Relaxed structures from a DFT study of these cases:
- the reaction O-H* + HfCp2Cl2 → O-Hf(C5H5)Cl2* + CpH (HfCp2Cl2 = dichlorobis(cyclopentadienyl)hafnium) on amorphous HfO2 with 6.7 OH per nm²
- the reaction O-H* + HfCp2Cl2 → O-Hf(C5H5)2Cl* + HCl (HfCp2Cl2 = dichlorobis(cyclopentadienyl)hafnium) on amorphous HfO2 with 6.7 OH per nm²
- the reaction HfCp2Cl2 → HfC10H10Cl* + Cl* (HfCp2Cl2 = dichlorobis(cyclopentadienyl)hafnium) on amorphous HfO2 with 6.7 OH per nm²
- dichlorobis(cyclopentadienyl)hafnium adsorbed on amorphous HfO2 with 6.7 OH per nm²
- the reaction HfCp2Cl2 → Hf(C5H5)2Cl* + Cl* (HfCp2Cl2 = dichlorobis(cyclopentadienyl)hafnium) on amorphous HfO2 with 6.7 OH per nm²

They can include metastable forms and reference structures, such as a clean host or a free molecule. Learned potentials proposed many of the starting structures, and made any amorphous part.

A slab (C5Cl2H18Hf29O63), relaxed in r2SCAN+rVV10 with the first 49 atoms held:
117
Lattice="11.0452 0 0 -0.3012 10.8186 0 0 0 35" pbc="T T F"
H 3.936 6.808 6
O 4.146 7.474 6.655
H 0.503 1.544 7.021
H 2.618 3.776 7.006
O 1.034 0.885 7.479
O 1.971 3.436 7.627
H 6.892 8.544 7.691
O 1.544 9.102 7.87
O 9.528 8.735 8.066
Hf 3.057 7.979 8.209
H 4.377 10.627 8.22
O 2.018 6.307 8.3
O 4.565 9.685 8.312
O 6.901 8.256 8.61
Hf -0.088 9.996 8.558
O 10.165 4.413 8.75
Hf 2.333 1.742 8.914
O 4.261 1.958 8.916
Hf 1.026 4.792 8.981
H 6.879 6.044 8.958
O 9.872 0.572 9.287
O 6.962 5.309 9.578
O 7.57 2.533 9.751
Hf 8.725 8.243 9.782
O 1.72 0.124 9.932
Hf 5.617 9.168 10.042
O 1.548 3.061 10.13
Hf 8.717 4.309 10.109
O 3.958 7.954 10.117
Hf 5.618 2.347 10.356
O 9.403 6.454 10.39
O 10.53 9.066 10.431
O 5.564 0.263 10.567
Hf 8.797 1.012 10.78
O 7.66 9.826 10.836
O 0.983 5.385 10.872
O 5.046 4.194 10.951
O 6.887 7.56 10.973
O 9.74 2.813 11.216
Hf 6.206 5.764 11.69
O 1.466 8.172 11.661
Hf 0.732 10.249 11.7
Hf -0.152 6.857 11.828
Hf 0.517 3.438 11.92
O 7.726 4.499 11.956
O 4.279 2.08 12.061
O 6.846 1.814 12.203
Hf 3.387 7.977 12.179
O 5.192 9.052 12.168
O 9.952 0.173 12.265
O 0.98 1.48 12.338
O 4.181 6.12 12.338
Hf 5.164 0.303 12.64
O 10.291 5.04 12.583
O 2.793 10.184 12.551
Hf 4.026 3.992 12.776
O 9.406 8.113 12.798
Hf 7.384 8.682 12.763
O 2.081 3.903 13.152
O 6.798 6.851 13.484
O 6.698 10.451 13.506
Hf 7.472 3.133 13.598
O 5.778 4.275 13.598
O 0.445 9.918 13.727
O 0.405 6.868 13.897
Hf 10.778 1.068 13.985
O -0.079 3.157 14.205
O 3.018 8.124 14.248
O 8.848 1.732 14.288
O 4.443 0.139 14.533
Hf 10.241 5.152 14.566
Hf 10.157 8.617 14.748
O 8.286 4.714 14.768
Hf 2.248 10.1 14.76
H 5.701 4.995 14.855
O 7.905 8.74 14.884
O 6.522 1.868 15.021
O 3.177 5.232 15.017
O 1.557 1.237 15.063
Hf 1.85 3.337 15.142
Hf 7.892 0.15 15.164
O 3.881 2.887 15.18
Hf 7.489 6.62 15.401
Hf 1.914 6.819 15.369
O 9.602 10.524 15.389
O 9.51 6.848 15.571
O 0.745 5.043 15.817
O 5.785 5.443 15.775
O 0.981 8.645 15.851
Hf 4.891 1.4 16.051
O 3.117 10.74 16.688
O 6.563 0.09 16.804
Hf 4.158 4.746 16.803
H 6.099 8.356 16.913
O 6.721 7.643 17.106
O 2.384 3.579 17.221
O 2.924 6.51 17.181
O 5.092 2.91 17.516
H 6.085 10.276 17.516
H 2.613 10.675 17.503
H 1.694 4.104 17.644
Cl 8.123 5.353 17.877
H 3.17 7.101 17.904
H 5.749 3.067 18.199
O 4.95 5.474 18.514
Cl 4.781 8.749 18.89
Hf 6.299 6.707 18.974
H 9.025 7.014 20.546
H 7.874 4.604 20.74
C 8.001 6.827 20.834
C 7.389 5.548 20.933
C 7.025 7.796 21.129
H 7.158 8.867 21.113
C 6.045 5.732 21.317
H 5.308 4.954 21.441
C 5.806 7.118 21.409
H 4.865 7.588 21.644

A slab (H14Hf28O63), relaxed in r2SCAN+rVV10 with the first 49 atoms held:
105
Lattice="11.0452 0 0 -0.3012 10.8186 0 0 0 35" pbc="T T F"
H 3.936 6.808 6
O 4.146 7.474 6.655
H 0.503 1.544 7.021
H 2.618 3.776 7.006
O 1.034 0.885 7.479
O 1.971 3.436 7.627
H 6.892 8.544 7.691
O 1.544 9.102 7.87
O 9.528 8.735 8.066
Hf 3.057 7.979 8.209
H 4.377 10.627 8.22
O 2.018 6.307 8.3
O 4.565 9.685 8.312
O 6.901 8.256 8.61
Hf -0.088 9.996 8.558
O 10.165 4.413 8.75
Hf 2.333 1.742 8.914
O 4.261 1.958 8.916
Hf 1.026 4.792 8.981
H 6.879 6.044 8.958
O 9.872 0.572 9.287
O 6.962 5.309 9.578
O 7.57 2.533 9.751
Hf 8.725 8.243 9.782
O 1.72 0.124 9.932
Hf 5.617 9.168 10.042
O 1.548 3.061 10.13
Hf 8.717 4.309 10.109
O 3.958 7.954 10.117
Hf 5.618 2.347 10.356
O 9.403 6.454 10.39
O 10.53 9.066 10.431
O 5.564 0.263 10.567
Hf 8.797 1.012 10.78
O 7.66 9.826 10.836
O 0.983 5.385 10.872
O 5.046 4.194 10.951
O 6.887 7.56 10.973
O 9.74 2.813 11.216
Hf 6.206 5.764 11.69
O 1.466 8.172 11.661
Hf 0.732 10.249 11.7
Hf -0.152 6.857 11.828
Hf 0.517 3.438 11.92
O 7.726 4.499 11.956
O 4.279 2.08 12.061
O 6.846 1.814 12.203
Hf 3.387 7.977 12.179
O 5.192 9.052 12.168
O 9.962 0.166 12.26
O 0.985 1.481 12.341
O 4.173 6.113 12.333
Hf 5.157 0.3 12.636
O 10.295 5.038 12.593
O 2.795 10.18 12.55
Hf 7.384 8.695 12.744
Hf 4.031 3.996 12.774
O 9.407 8.094 12.792
O 2.088 3.899 13.161
O 6.738 6.885 13.468
O 6.696 10.46 13.482
Hf 7.48 3.129 13.609
O 5.778 4.257 13.614
O 0.45 9.904 13.729
O 0.391 6.87 13.913
Hf 10.789 1.064 13.989
O -0.069 3.154 14.221
O 3.016 8.111 14.239
O 8.861 1.729 14.262
O 4.441 0.13 14.534
Hf 10.225 5.149 14.579
O 8.281 4.701 14.808
Hf 10.156 8.599 14.752
O 7.938 8.762 14.838
Hf 2.249 10.088 14.759
H 5.782 4.89 14.933
O 3.203 5.21 15.045
Hf 7.911 0.132 15.138
O 1.567 1.224 15.073
O 6.56 1.864 15.076
O 3.894 2.85 15.238
Hf 1.865 3.327 15.155
Hf 7.43 6.692 15.377
Hf 1.922 6.803 15.359
O 9.627 10.52 15.391
O 9.469 6.838 15.614
O 0.745 5.045 15.819
O 5.869 5.335 15.851
O 0.995 8.621 15.861
Hf 4.923 1.343 16.073
O 3.106 10.704 16.711
O 6.243 10.716 16.707
Hf 4.189 4.695 16.824
O 6.695 7.637 16.986
H 6.149 9.795 17.011
O 2.362 3.583 17.239
O 2.947 6.492 17.179
H 2.482 10.813 17.434
O 5.052 2.821 17.566
H 1.676 4.145 17.617
H 6.196 7.084 17.603
H 3.01 7.049 17.955
H 5.507 2.977 18.397
O 4.963 5.315 18.566
H 4.711 5.946 19.237

A slab (C10ClH23Hf29O63), relaxed in r2SCAN+rVV10 with the first 49 atoms held:
126
Lattice="11.0452 0 0 -0.3012 10.8186 0 0 0 35" pbc="T T F"
H 3.936 6.808 6
O 4.146 7.474 6.655
H 0.503 1.544 7.021
H 2.618 3.776 7.006
O 1.034 0.885 7.479
O 1.971 3.436 7.627
H 6.892 8.544 7.691
O 1.544 9.102 7.87
O 9.528 8.735 8.066
Hf 3.057 7.979 8.209
H 4.377 10.627 8.22
O 2.018 6.307 8.3
O 4.565 9.685 8.312
O 6.901 8.256 8.61
Hf -0.088 9.996 8.558
O 10.165 4.413 8.75
Hf 2.333 1.742 8.914
O 4.261 1.958 8.916
Hf 1.026 4.792 8.981
H 6.879 6.044 8.958
O 9.872 0.572 9.287
O 6.962 5.309 9.578
O 7.57 2.533 9.751
Hf 8.725 8.243 9.782
O 1.72 0.124 9.932
Hf 5.617 9.168 10.042
O 1.548 3.061 10.13
Hf 8.717 4.309 10.109
O 3.958 7.954 10.117
Hf 5.618 2.347 10.356
O 9.403 6.454 10.39
O 10.53 9.066 10.431
O 5.564 0.263 10.567
Hf 8.797 1.012 10.78
O 7.66 9.826 10.836
O 0.983 5.385 10.872
O 5.046 4.194 10.951
O 6.887 7.56 10.973
O 9.74 2.813 11.216
Hf 6.206 5.764 11.69
O 1.466 8.172 11.661
Hf 0.732 10.249 11.7
Hf -0.152 6.857 11.828
Hf 0.517 3.438 11.92
O 7.726 4.499 11.956
O 4.279 2.08 12.061
O 6.846 1.814 12.203
Hf 3.387 7.977 12.179
O 5.192 9.052 12.168
O 9.964 0.169 12.258
O 0.988 1.48 12.338
O 4.173 6.115 12.336
O 2.794 10.184 12.549
Hf 5.155 0.299 12.633
O 10.282 5.036 12.58
Hf 4.034 3.993 12.79
O 9.404 8.097 12.8
Hf 7.372 8.67 12.759
O 2.085 3.911 13.148
O 6.749 6.872 13.48
O 6.702 10.453 13.481
Hf 7.468 3.142 13.601
O 5.783 4.28 13.625
O 0.451 9.904 13.725
O 0.411 6.857 13.894
Hf 10.783 1.065 13.978
O -0.069 3.154 14.202
O 3.013 8.115 14.243
O 8.856 1.743 14.265
O 4.452 0.095 14.534
Hf 10.237 5.143 14.56
Hf 10.162 8.601 14.736
O 8.289 4.709 14.843
Hf 2.248 10.084 14.759
H 5.727 4.997 14.948
O 7.912 8.742 14.88
O 6.543 1.866 15.05
O 3.186 5.21 15.036
Hf 7.895 0.15 15.128
O 1.559 1.222 15.065
Hf 1.857 3.323 15.135
O 3.888 2.846 15.159
Hf 7.487 6.667 15.433
Hf 1.926 6.798 15.359
O 9.61 10.521 15.362
O 9.526 6.834 15.588
O 0.739 5.036 15.821
O 5.824 5.423 15.869
O 0.977 8.621 15.858
Hf 4.896 1.363 16.043
O 3.1 10.717 16.705
O 6.24 10.778 16.727
Hf 4.157 4.696 16.845
H 6.092 9.911 17.126
O 2.368 3.52 17.206
O 2.965 6.522 17.163
O 7.256 7.332 17.292
H 2.787 0.006 17.437
H 9.098 9.631 17.363
O 5.065 2.813 17.529
H 9.981 5.239 17.623
H 1.686 4.011 17.678
H 7.403 4.42 17.677
H 3.046 7.003 17.988
H 5.366 2.954 18.43
C 9.109 9.364 18.407
C 7.993 4.733 18.526
C 9.341 5.172 18.491
H -0.101 8.12 18.534
O 4.698 5.131 18.676
C 10.083 8.549 19.028
Hf 7.977 7.214 19.083
H 4.864 5.933 19.186
H 7.271 10.326 19.206
C 8.156 9.733 19.374
C 9.722 5.509 19.811
C 7.537 4.842 19.853
H 10.696 5.863 20.11
H 6.536 4.63 20.192
Cl 5.85 7.577 20.268
C 9.755 8.469 20.41
C 8.565 9.182 20.617
C 8.606 5.327 20.652
H 10.304 7.931 21.166
H 8.031 9.271 21.55
H 8.563 5.525 21.712

A slab (C10Cl2H24Hf29O63), relaxed in r2SCAN+rVV10 with the first 49 atoms held:
128
Lattice="11.0452 0 0 -0.3012 10.8186 0 0 0 35" pbc="T T F"
H 3.936 6.808 6
O 4.147 7.473 6.655
H 0.503 1.544 7.021
H 2.618 3.776 7.005
O 1.034 0.885 7.479
O 1.971 3.436 7.627
H 6.892 8.544 7.691
O 1.544 9.102 7.869
O 9.528 8.735 8.066
Hf 3.057 7.979 8.209
H 4.377 10.627 8.22
O 2.018 6.307 8.3
O 4.565 9.685 8.311
O 6.901 8.257 8.61
Hf -0.088 9.996 8.559
O 10.165 4.413 8.75
Hf 2.333 1.742 8.914
O 4.261 1.958 8.916
Hf 1.026 4.792 8.981
H 6.879 6.044 8.958
O 9.872 0.572 9.287
O 6.962 5.309 9.578
O 7.571 2.533 9.751
Hf 8.725 8.243 9.782
O 1.72 0.124 9.932
Hf 5.617 9.168 10.042
O 1.548 3.061 10.13
Hf 8.717 4.309 10.109
O 3.958 7.954 10.117
Hf 5.618 2.347 10.356
O 9.403 6.454 10.389
O 10.53 9.066 10.431
O 5.564 0.263 10.567
Hf 8.797 1.012 10.78
O 7.66 9.826 10.836
O 0.983 5.385 10.872
O 5.046 4.194 10.951
O 6.887 7.56 10.973
O 9.74 2.813 11.216
Hf 6.206 5.764 11.69
O 1.466 8.172 11.661
Hf 0.733 10.249 11.7
Hf -0.152 6.857 11.828
Hf 0.517 3.438 11.92
O 7.726 4.499 11.956
O 4.279 2.079 12.061
O 6.846 1.814 12.203
Hf 3.387 7.977 12.179
O 5.192 9.052 12.168
O 9.992 0.164 12.236
O 4.179 6.122 12.342
O 1.009 1.494 12.353
Hf 5.177 0.303 12.63
O 10.294 5.045 12.605
O 2.79 10.179 12.554
Hf 4.039 3.964 12.814
O 9.407 8.101 12.797
Hf 7.38 8.701 12.755
O 2.074 3.98 13.156
O 6.751 6.898 13.478
O 6.7 10.463 13.512
Hf 7.495 3.153 13.584
O 5.806 4.308 13.601
O 0.451 9.911 13.73
O 0.389 6.876 13.928
Hf 10.783 1.067 13.974
O 8.851 1.72 14.188
O -0.066 3.154 14.207
O 3.003 8.115 14.25
O 4.453 0.099 14.52
Hf 10.24 5.148 14.594
Hf 10.151 8.605 14.744
Hf 2.254 10.075 14.746
O 8.296 4.709 14.813
O 3.875 2.82 14.926
H 5.813 4.898 14.921
O 7.949 8.772 14.859
O 6.544 1.904 15.048
O 1.536 1.232 15.103
Hf 1.869 3.327 15.115
O 3.232 5.261 15.084
Hf 7.911 0.181 15.169
Hf 7.454 6.712 15.39
Hf 1.905 6.819 15.385
O 9.628 10.533 15.385
O 9.49 6.845 15.633
O 0.778 5.02 15.824
O 5.901 5.339 15.851
O 0.988 8.644 15.87
Hf 4.861 1.417 15.973
O 3.107 10.755 16.693
O 6.166 10.779 16.686
Hf 4.203 4.836 16.841
O 6.742 7.615 17.029
H 6.003 9.861 16.96
H 0.454 0.582 17.067
O 2.585 3.442 17.172
O 2.925 6.55 17.206
Cl 8.892 2.238 17.268
O 5.262 2.993 17.417
H 6.214 3.161 17.362
H 2.496 10.798 17.435
H 6.163 7.123 17.631
H 1.894 3.756 17.777
H 3.039 7.016 18.037
C 0.349 0.41 18.128
H 9.345 9.844 18.22
O 4.899 5.683 18.547
C 10.106 10.411 18.74
H 1.953 1.668 19.003
C 1.142 0.97 19.149
H 5.476 5.15 19.099
H 6.712 1.918 19.253
Cl 0.172 3.936 19.406
Hf 9.886 1.923 19.451
H 7.842 4.289 19.842
C 7.437 2.103 20.031
C 10.305 10.459 20.136
C 8.02 3.352 20.349
C 0.641 0.519 20.398
H 7.769 0.074 20.863
C 8.01 1.126 20.869
H 9.728 9.93 20.877
H 1.035 0.776 21.371
C 8.929 3.151 21.414
C 8.937 1.777 21.732
H 9.548 3.91 21.865
H 9.53 1.305 22.5

A slab (H14Hf28O63), relaxed in r2SCAN+rVV10 with the first 49 atoms held:
105
Lattice="11.0452 0 0 -0.3012 10.8186 0 0 0 35" pbc="T T F"
H 3.936 6.808 6
O 4.146 7.474 6.655
H 0.503 1.544 7.021
H 2.618 3.776 7.006
O 1.034 0.885 7.479
O 1.971 3.436 7.627
H 6.892 8.544 7.691
O 1.544 9.102 7.87
O 9.528 8.735 8.066
Hf 3.057 7.979 8.209
H 4.377 10.627 8.22
O 2.018 6.307 8.3
O 4.565 9.685 8.312
O 6.901 8.256 8.61
Hf -0.088 9.996 8.558
O 10.165 4.413 8.75
Hf 2.333 1.742 8.914
O 4.261 1.958 8.916
Hf 1.026 4.792 8.981
H 6.879 6.044 8.958
O 9.872 0.572 9.287
O 6.962 5.309 9.578
O 7.57 2.533 9.751
Hf 8.725 8.243 9.782
O 1.72 0.124 9.932
Hf 5.617 9.168 10.042
O 1.548 3.061 10.13
Hf 8.717 4.309 10.109
O 3.958 7.954 10.117
Hf 5.618 2.347 10.356
O 9.403 6.454 10.39
O 10.53 9.066 10.431
O 5.564 0.263 10.567
Hf 8.797 1.012 10.78
O 7.66 9.826 10.836
O 0.983 5.385 10.872
O 5.046 4.194 10.951
O 6.887 7.56 10.973
O 9.74 2.813 11.216
Hf 6.206 5.764 11.69
O 1.466 8.172 11.661
Hf 0.732 10.249 11.7
Hf -0.152 6.857 11.828
Hf 0.517 3.438 11.92
O 7.726 4.499 11.956
O 4.279 2.08 12.061
O 6.846 1.814 12.203
Hf 3.387 7.977 12.179
O 5.192 9.052 12.168
O 9.967 0.173 12.259
O 0.993 1.487 12.346
O 4.176 6.12 12.337
Hf 5.155 0.298 12.633
O 10.288 5.042 12.592
O 2.792 10.189 12.552
Hf 4.033 3.978 12.8
O 9.408 8.103 12.805
Hf 7.382 8.685 12.75
O 2.076 3.955 13.15
O 6.758 6.88 13.464
O 6.707 10.46 13.48
Hf 7.483 3.144 13.59
O 5.799 4.293 13.593
O 0.449 9.914 13.729
O 0.399 6.869 13.913
Hf 10.788 1.068 13.989
O -0.064 3.158 14.21
O 3.01 8.12 14.247
O 8.86 1.739 14.268
O 4.469 0.082 14.537
Hf 10.245 5.151 14.577
O 8.294 4.713 14.823
Hf 10.161 8.61 14.753
Hf 2.251 10.088 14.761
H 5.724 4.993 14.872
O 7.914 8.749 14.875
O 6.55 1.885 15.042
O 3.883 2.831 15.014
Hf 7.895 0.152 15.134
O 1.557 1.233 15.08
Hf 1.874 3.336 15.128
O 3.215 5.248 15.055
Hf 7.474 6.66 15.383
Hf 1.919 6.808 15.372
O 9.608 10.524 15.388
O 9.504 6.842 15.62
O 0.756 5.034 15.822
O 5.826 5.434 15.79
O 0.987 8.642 15.857
Hf 4.881 1.413 16
O 3.104 10.763 16.702
O 6.221 10.817 16.723
Hf 4.201 4.813 16.865
H 6.012 9.946 17.085
O 2.441 3.561 17.198
O 2.867 6.504 17.225
O 6.969 7.351 17.222
H 2.776 0.086 17.416
O 5.053 2.903 17.489
H 1.733 4.075 17.606
H 7.62 7.872 17.698
H 3.036 7.027 18.01
H 5.673 3.037 18.211
H 5.757 6.256 18.31
O 5.086 5.565 18.443

A slab (C10Cl2H24Hf29O63), relaxed in r2SCAN+rVV10 with the first 49 atoms held:
128
Lattice="11.0452 0 0 -0.3012 10.8186 0 0 0 35" pbc="T T F"
H 3.936 6.808 6
O 4.146 7.474 6.655
H 0.503 1.544 7.021
H 2.618 3.776 7.005
O 1.034 0.885 7.479
O 1.971 3.436 7.627
H 6.892 8.544 7.691
O 1.544 9.102 7.87
O 9.528 8.735 8.066
Hf 3.057 7.979 8.209
H 4.377 10.627 8.22
O 2.018 6.307 8.3
O 4.565 9.685 8.312
O 6.901 8.256 8.61
Hf -0.088 9.996 8.558
O 10.165 4.413 8.75
Hf 2.333 1.742 8.914
O 4.261 1.958 8.916
Hf 1.026 4.792 8.981
H 6.879 6.044 8.958
O 9.872 0.572 9.287
O 6.962 5.309 9.578
O 7.57 2.533 9.751
Hf 8.725 8.243 9.782
O 1.72 0.124 9.932
Hf 5.617 9.168 10.042
O 1.548 3.061 10.13
Hf 8.717 4.309 10.109
O 3.958 7.954 10.117
Hf 5.618 2.347 10.356
O 9.403 6.454 10.39
O 10.53 9.066 10.431
O 5.564 0.263 10.567
Hf 8.797 1.012 10.78
O 7.66 9.826 10.836
O 0.983 5.385 10.872
O 5.046 4.194 10.951
O 6.887 7.56 10.973
O 9.74 2.813 11.216
Hf 6.206 5.764 11.69
O 1.466 8.172 11.661
Hf 0.732 10.249 11.7
Hf -0.152 6.857 11.828
Hf 0.517 3.438 11.92
O 7.726 4.499 11.956
O 4.279 2.08 12.061
O 6.846 1.814 12.203
Hf 3.387 7.977 12.179
O 5.192 9.052 12.168
O 9.963 0.185 12.263
O 1 1.497 12.36
O 4.179 6.142 12.358
O 10.288 5.047 12.609
O 2.784 10.19 12.572
Hf 5.138 0.308 12.653
Hf 7.388 8.715 12.743
Hf 4.033 3.943 12.798
O 9.407 8.11 12.816
O 2.058 4.108 13.163
O 6.786 6.884 13.435
O 6.694 10.475 13.493
Hf 7.425 3.164 13.597
O 5.786 4.38 13.604
O 0.433 9.908 13.735
O 0.4 6.86 13.939
Hf 10.76 1.068 14.001
O -0.044 3.153 14.203
O 3.004 8.091 14.249
O 8.829 1.777 14.312
O 4.456 0.104 14.563
O 3.837 2.757 14.579
Hf 10.277 5.149 14.599
O 8.289 4.74 14.825
Hf 10.15 8.618 14.769
Hf 2.248 10.094 14.766
O 7.881 8.732 14.88
O 6.468 1.941 15.013
H 5.576 5.152 15.043
O 1.535 1.203 15.082
Hf 1.912 3.325 15.085
Hf 7.821 0.211 15.161
Hf 7.478 6.651 15.289
O 3.239 5.161 15.398
Hf 1.941 6.816 15.404
O 9.552 10.528 15.379
O 9.494 6.843 15.635
O 0.795 4.991 15.847
O 5.775 5.624 15.906
O 0.977 8.624 15.872
Hf 4.697 1.591 15.961
O 6.423 0.155 16.731
O 3.091 10.778 16.712
O 3.002 2.912 16.917
H 6.359 3.407 17.122
H 5.881 10.134 17.138
O 5.422 3.219 17.238
Hf 4.176 4.985 17.199
O 3.03 6.865 17.198
O 6.929 7.509 17.211
H 2.72 0.116 17.383
H 6.273 6.905 17.734
H 2.603 2.829 17.797
H 2.926 7.46 17.942
H 7.597 7.746 17.88
O 5.404 5.966 18.538
H 4.49 8.853 18.928
Cl 2.732 4.494 19.257
H 5.479 3.306 19.74
C 4.511 8.489 19.946
H 2.779 7.067 20.043
Cl 8.044 7.329 20.003
H 8.019 4.107 20.066
Hf 5.814 6.343 20.42
C 3.612 7.559 20.522
C 5.873 3.845 20.587
C 7.204 4.268 20.755
H 6.303 9.497 20.787
C 5.467 8.831 20.924
C 5.118 4.328 21.683
H 4.059 4.181 21.825
C 4.017 7.329 21.855
C 7.288 4.982 21.981
C 5.173 8.109 22.103
H 8.175 5.453 22.374
C 6.008 5.004 22.559
H 3.523 6.674 22.555
H 5.732 8.151 23.026
H 5.741 5.481 23.49
